Relaxed structures: R-3 BaSnF6(01-12) on I23 Bi12SiO20(110)

2 cells of BaSnF6(01-12) on 1 of Bi12SiO20(110), with [20-2-1] along [1-1-1]; the film is strained by +3.2% and −2.7% in the plane and −0.7% along its normal. The learned potential PET-MAD placed the film on the substrate, for up to three pairs of terminations. DFT then relaxed up to 6 Å on each side of the interface, with the rest of the substrate held and the rest of the film rigid, and the same atoms of each slab alone.

The interface (12 Ba, 36 Bi, 72 F, 60 O, 3 Si and 12 Sn atoms), relaxed in r2SCAN+rVV10:
195
Lattice="8.7209 0 0 -2.907 8.2222 0 0 0 56" pbc="T T F"
Bi 3.47 3.193 7.423
O 1.594 1.888 7.716
O 2.06 4.567 8.022
O 1.916 7.924 8.106
O -1.049 3.575 8.241
Bi 2.667 0.115 8.573
Bi 6.585 5.397 8.618
O 4.858 4.258 8.767
O 3.645 1.928 9.213
Bi 0.708 3.273 9.229
Bi 2.714 6.467 9.344
O 5.262 7.287 9.481
Bi 5.87 1.79 9.707
O 0.634 5.914 9.865
O 1.657 0.064 10.634
O 8.099 1.466 10.743
O 6.916 5.017 10.703
Si 5.796 8.161 10.736
O 2.391 8.221 10.803
O 5.286 2.652 11.576
Bi -0.099 6.056 11.798
Bi 5.056 4.82 11.872
Bi 2.805 1.995 12.105
O 5.399 7.436 12.155
O 0.613 4.079 12.372
O 2.278 6.166 12.62
Bi 2.863 8.155 12.915
Bi -0.752 2.686 13.121
O 3.639 0.459 13.269
O 3.534 3.505 13.508
O 6.441 4.747 13.457
O 1.147 1.623 13.56
Bi -1.986 7.75 14.262
Bi 2.155 4.822 14.36
O 7.941 0.389 15.113
O 4.054 5.734 15.061
O -0.579 3.543 15.164
O 2.127 7.695 15.353
Bi 5.69 4.297 15.5
Bi 3.827 1.306 15.706
O 2.127 0.138 16.026
O 6.546 6.062 16.214
O 2.357 3.333 16.523
Bi 3.828 7.388 16.524
Bi -0.044 2.27 16.73
Bi -0.044 6.019 16.846
O 6.546 1.701 17.009
O 4.054 0.866 17.871
O -0.535 4.111 17.871
Si 2.907 4.111 17.871
O 4.557 4.111 17.871
O 2.357 5.667 17.871
O -0.579 6.739 18.733
Bi 5.69 1.965 18.895
Bi 2.155 0.715 19.011
O 2.357 3.333 19.218
Bi 5.69 6.071 19.218
O 3.534 8.193 19.528
O -0.579 2.051 19.716
Bi -0.044 4.044 20.036
Bi 2.155 6.797 20.242
O 6.546 4.57 20.389
O 3.534 0.635 20.577
O -2.28 7.616 20.628
O 4.054 5.734 20.681
Bi 3.828 3.639 21.382
Bi 7.969 0.711 21.48
O 1.147 1.623 22.181
O 2.127 4.5 22.234
O 2.328 7.654 22.285
O -0.78 3.584 22.473
Bi 2.783 0.186 22.62
Bi 6.734 5.417 22.827
O 5.067 4.188 23.129
O 3.626 1.942 23.392
Bi 0.945 3.285 23.631
O 5.189 7.516 23.567
Bi 5.744 1.896 23.936
Bi 2.822 6.371 23.876
O 0.679 5.885 24.088
O -1.323 8.103 24.949
O -0.524 1.533 25.048
O 6.927 5.041 24.959
Si 5.756 8.161 24.965
O 2.336 8.214 25.074
O 5.565 2.618 25.886
Bi -0.267 6.159 25.948
O 5.152 7.362 26.248
O 0.434 4.037 26.374
Bi 5.178 4.744 26.376
Bi 2.971 1.617 26.594
O 2.298 5.98 26.686
Bi -0.902 2.558 27.108
Bi 2.974 7.897 27.141
O 3.6 3.45 27.597
O 1.292 2.074 27.84
O 6.689 4.54 27.795
O 3.914 0.415 28.01
Bi 1.77 4.315 28.109
F 3.033 6.556 29.329
F -0.506 3.085 29.55
F 0.349 0.055 30.021
F 6.506 1.224 30.321
F 3.335 4.075 30.356
Ba 3.85 1.398 30.633
F 0.814 5.502 30.578
Ba -1.832 5.464 30.794
Sn -0.381 1.63 30.92
Sn 2.696 5.783 31.106
F 1.451 2.293 31.333
F 4.514 6.405 31.559
F 2.114 7.512 31.847
F -0.945 3.206 32.028
F 5.25 3.895 32.233
F -0.575 7.926 32.185
F 8.343 0.746 32.668
F 2.563 5.006 32.882
F 5.823 1.474 33.22
F -0.024 5.548 33.202
F 3.365 2.454 33.528
F 6.285 6.515 33.586
Sn -0.654 7.207 34.043
Ba 0.79 3.123 34.107
Sn 5.154 3.116 34.051
Ba 3.737 7.291 34.147
F 1.113 7.939 34.532
F 6.919 3.843 34.59
F 1.59 0.652 34.882
F 4.501 4.771 34.921
F 7.7 1.384 35.417
F 1.886 5.495 35.417
F 5.129 2.354 35.883
F -0.685 6.465 35.883
F 2.557 3.077 36.327
F 5.464 7.188 36.327
F 0.103 3.948 36.723
F 3.01 8.059 36.723
Ba 3.325 0.585 37.222
Sn 7.683 0.586 37.224
Sn 1.869 4.697 37.224
Ba 6.231 4.696 37.222
F 0.732 1.333 37.722
F 3.639 5.444 37.722
F 6.996 2.207 38.121
F 1.182 6.318 38.121
F 4.429 2.925 38.562
F -1.385 7.036 38.562
F 1.859 3.895 39.029
F 4.765 8.007 39.029
F 5.1 0.507 39.472
F -0.714 4.618 39.472
F 2.646 1.378 39.868
F 5.553 5.489 39.868
Ba 0.054 2.126 40.368
Sn 4.413 2.127 40.369
Sn -1.401 6.238 40.369
Ba 2.961 6.237 40.368
F 6.182 2.874 40.868
F 0.368 6.985 40.868
F 3.725 3.748 41.266
F -2.089 7.859 41.266
F 6.973 0.355 41.708
F 1.159 4.466 41.708
F 4.402 1.325 42.174
F -1.412 5.437 42.174
F 1.83 2.048 42.618
F 4.737 6.159 42.618
F -0.638 2.937 43.034
F 2.269 7.048 43.034
Sn 1.138 3.671 43.496
Sn 4.045 7.782 43.496
Ba 5.524 3.688 43.593
Ba -0.289 7.799 43.593
F 0.026 0.243 44.005
F 2.933 4.354 44.005
F 6.33 1.21 44.371
F 0.516 5.322 44.371
F 3.789 1.9 45.042
F -2.025 6.011 45.042
F 1.068 2.904 45.317
F 3.975 7.015 45.317
F 7.179 3.523 45.837
F 1.365 7.634 45.837
F 1.878 0.443 46.232
F 4.785 4.554 46.232
Ba 8.095 1.125 46.56
Ba 2.282 5.236 46.56
Sn 3.693 1.07 46.851
Sn 6.6 5.181 46.851
F 5.602 1.421 47.217
F -0.212 5.532 47.217
F 2.872 2.733 47.549
F 5.779 6.844 47.549
F 3.563 0.037 48.466
F 6.47 4.148 48.466

The strained slab of R-3 BaSnF6(01-12) alone (12 Ba, 72 F and 12 Sn atoms), relaxed in r2SCAN+rVV10:
96
Lattice="8.7209 0 0 -2.907 8.2222 0 0 0 33.6" pbc="T T F"
F -0.186 2.628 7.148
F 2.721 6.739 7.148
F 3.409 4.078 8.089
F -2.405 8.189 8.089
F 6.498 1.251 8.414
F 0.684 5.362 8.413
Sn -0.324 1.628 8.775
Sn 2.583 5.739 8.775
Ba 3.995 1.585 9.056
Ba -1.819 5.696 9.056
F 1.484 2.264 9.395
F 4.391 6.376 9.395
F -0.905 3.293 9.771
F 2.002 7.404 9.77
F 5.218 3.898 10.275
F -0.597 8.01 10.275
F 8.297 0.807 10.584
F 2.484 4.918 10.584
F 5.745 1.488 11.234
F -0.069 5.599 11.235
F 3.345 2.471 11.59
F 6.252 6.582 11.59
Ba 0.75 3.135 12.006
Ba 3.657 7.246 12.006
Sn 5.136 3.145 12.102
Sn -0.678 7.256 12.102
F 6.911 3.866 12.572
F 1.097 7.977 12.572
F 1.564 0.69 12.933
F 4.471 4.801 12.933
F 7.67 1.376 13.426
F 1.856 5.487 13.426
F 5.099 2.346 13.893
F -0.715 6.457 13.893
F 2.527 3.069 14.336
F 5.434 7.18 14.336
F 0.073 3.94 14.732
F 2.98 8.051 14.732
Ba 3.295 0.576 15.232
Sn 7.653 0.578 15.233
Sn 1.839 4.689 15.233
Ba 6.202 4.688 15.232
F 0.702 1.324 15.732
F 3.609 5.436 15.732
F 6.966 2.199 16.13
F 1.152 6.31 16.13
F 4.399 2.917 16.572
F -1.415 7.028 16.572
F 1.829 3.887 17.038
F 4.736 7.998 17.038
F 5.071 0.499 17.482
F -0.744 4.61 17.482
F 2.616 1.37 17.878
F 5.523 5.481 17.878
Ba 0.024 2.118 18.378
Sn 4.383 2.119 18.379
Sn -1.431 6.23 18.379
Ba 2.931 6.229 18.378
F 6.152 2.865 18.878
F 0.338 6.977 18.878
F 3.695 3.74 19.276
F -2.119 7.851 19.276
F 6.943 0.347 19.718
F 1.129 4.458 19.718
F 4.372 1.317 20.184
F -1.442 5.428 20.184
F 1.8 2.04 20.627
F 4.707 6.151 20.627
F -0.668 2.929 21.044
F 2.239 7.04 21.044
Sn 1.108 3.663 21.506
Sn 4.015 7.774 21.506
Ba 5.495 3.679 21.603
Ba -0.319 7.79 21.603
F -0.004 0.235 22.014
F 2.903 4.346 22.014
F 6.3 1.202 22.38
F 0.486 5.313 22.38
F 3.759 1.892 23.052
F -2.055 6.003 23.052
F 1.038 2.895 23.326
F 3.945 7.007 23.326
F 7.149 3.515 23.847
F 1.335 7.626 23.847
F 1.848 0.435 24.242
F 4.755 4.546 24.242
Ba 8.066 1.117 24.57
Ba 2.252 5.228 24.57
Sn 3.663 1.062 24.861
Sn 6.57 5.173 24.861
F 5.572 1.413 25.227
F -0.242 5.524 25.227
F 2.842 2.725 25.559
F 5.749 6.836 25.559
F 3.533 0.029 26.475
F 6.44 4.14 26.475
